Relaxed crystal structures

Mg4As2Te (Fd-3m), relaxed in HSEsol:
{"group": "Fd-3m", "origin": 2, "cell": {"a": 11.311}, "sites": [["Te", "8a", 0.125, 0.125, 0.125], ["As", "16d", 0.5, 0.5, 0.5], ["Mg", "32e", 0.2698, 0.2698, 0.2698]]}

MgTe (P63/mmc), relaxed in HSEsol:
{"group": "P6_3/mmc", "cell": {"a": 4.171, "c": 6.791}, "sites": [["Mg", "2a", 0, 0, 0], ["Te", "2c", "1/3", "2/3", 0.25]]}

MgZn4Te5 (I-4), relaxed in HSEsol:
{"group": "I-4", "cell": {"a": 9.703, "c": 6.14}, "sites": [["Mg", "2a", 0, 0, 0], ["Zn", "8g", 0.197, 0.4006, 0.0004], ["Te", "2d", 0, 0.5, 0.75], ["Te", "8g", 0.1044, 0.2066, 0.2617]]}

Mg2Re2Te5 (R-3), relaxed in r2SCAN:
{"group": "R-3", "cell": {"a": 11.426, "c": 25.699}, "sites": [["Re", "18f", 0.1171, 0.146, 0.0426], ["Te", "18f", 0.2926, 0.3679, 0.106], ["Te", "18f", 0.2378, 0.3038, 0.9578], ["Te", "6c", 0, 0, 0.129], ["Te", "3b", 0, 0, 0.5], ["Mg", "18f", 0.3111, 0.4351, 0.2156]]}

HgBe4Te5 (I-4), relaxed in HSEsol:
{"group": "I-4", "cell": {"a": 9.087, "c": 5.775}, "sites": [["Hg", "2a", 0, 0, 0], ["Be", "8g", 0.1936, 0.4008, 0.0016], ["Te", "2d", 0, 0.5, 0.75], ["Te", "8g", 0.1114, 0.2183, 0.2815]]}

MgBe4Te5 (I-4), relaxed in HSEsol:
{"group": "I-4", "cell": {"a": 9.08, "c": 5.782}, "sites": [["Mg", "2a", 0, 0, 0], ["Be", "8g", 0.1937, 0.4004, 0.0017], ["Te", "2d", 0, 0.5, 0.75], ["Te", "8g", 0.11, 0.2163, 0.2789]]}

HgBe3Te4 (I-42m), relaxed in HSEsol:
{"group": "I-42m", "cell": {"a": 5.824, "c": 11.545}, "sites": [["Hg", "2a", 0, 0, 0], ["Be", "2b", 0, 0, 0.5], ["Be", "4d", 0, 0.5, 0.25], ["Te", "8i", 0.2747, 0.2747, 0.1349]]}

HgBe2Te3 (Cc), relaxed in HSEsol:
{"group": "Cc", "cell": {"a": 7.17, "b": 12.497, "c": 7.142, "beta": 108.59}, "sites": [["Hg", "4a", 0, 0.0871, 0], ["Be", "4a", -0.0031, 0.4165, -0.0069], ["Be", "4a", -0.0053, 0.7428, -0.0084], ["Te", "4a", 0.4062, 0.0804, 0.132], ["Te", "4a", 0.8556, 0.2694, 0.1282], ["Te", "4a", 0.849, 0.8971, 0.0929]]}

HgBe4Te5 (P21), relaxed in HSEsol:
{"group": "P2_1", "cell": {"a": 7.008, "b": 6.695, "c": 10.751, "beta": 109.07}, "sites": [["Hg", "2a", 0.265, 0, 0.2001], ["Be", "2a", 0.4664, -0.008, 0.6033], ["Be", "2a", 0.6633, -0.0063, 0.0022], ["Be", "2a", 0.8679, -0.0096, 0.4061], ["Be", "2a", 0.0741, -0.0072, 0.7899], ["Te", "2a", 0.1049, 0.3555, 0.7968], ["Te", "2a", 0.6652, 0.3551, 0.0233], ["Te", "2a", 0.4422, 0.3543, 0.5769], ["Te", "2a", 0.258, 0.4105, 0.1964], ["Te", "2a", 0.8625, 0.359, 0.4043]]}

MgBe4Te5 (P21), relaxed in HSEsol:
{"group": "P2_1", "cell": {"a": 7.017, "b": 6.673, "c": 10.77, "beta": 109.1}, "sites": [["Mg", "2a", 0.2655, 0, 0.2001], ["Be", "2a", 0.4666, 0.0005, 0.6037], ["Be", "2a", 0.6637, 0.0025, 0.002], ["Be", "2a", 0.8677, -0.0002, 0.4063], ["Be", "2a", 0.0732, 0.0014, 0.7897], ["Te", "2a", 0.1023, 0.3656, 0.7964], ["Te", "2a", 0.6656, 0.3655, 0.0227], ["Te", "2a", 0.4434, 0.3642, 0.5776], ["Te", "2a", 0.2582, 0.4117, 0.1963], ["Te", "2a", 0.8628, 0.3692, 0.4043]]}

MgAl2Te4 (I-4), relaxed in HSEsol:
{"group": "I-4", "cell": {"a": 6.178, "c": 11.64}, "sites": [["Mg", "2a", 0, 0, 0], ["Al", "2b", 0, 0, 0.5], ["Al", "2c", 0, 0.5, 0.25], ["Te", "8g", 0.2703, 0.2548, 0.1363]]}

HgAl2Te4 (I-4), relaxed in HSEsol:
{"group": "I-4", "cell": {"a": 6.128, "c": 11.754}, "sites": [["Hg", "2a", 0, 0, 0], ["Al", "2b", 0, 0, 0.5], ["Al", "2c", 0, 0.5, 0.25], ["Te", "8g", 0.275, 0.2525, 0.1382]]}

HgBe3Te4 (C2), relaxed in HSEsol:
{"group": "C2", "cell": {"a": 12.948, "b": 5.825, "c": 11.572, "beta": 116.69}, "sites": [["Hg", "4c", 0.8709, 0, 0.8065], ["Be", "4c", 0.3707, 0.0017, 0.0643], ["Be", "4c", 0.1209, 0.0046, 0.6813], ["Be", "4c", 0.6221, 0.0085, 0.4401], ["Te", "2a", 0, 0.3059, 0], ["Te", "2b", 0, 0.2584, 0.5], ["Te", "4c", 0.7378, 0.2879, 0.6035], ["Te", "4c", 0.0136, 0.7286, 0.7441], ["Te", "4c", 0.7365, 0.7218, 0.8784]]}
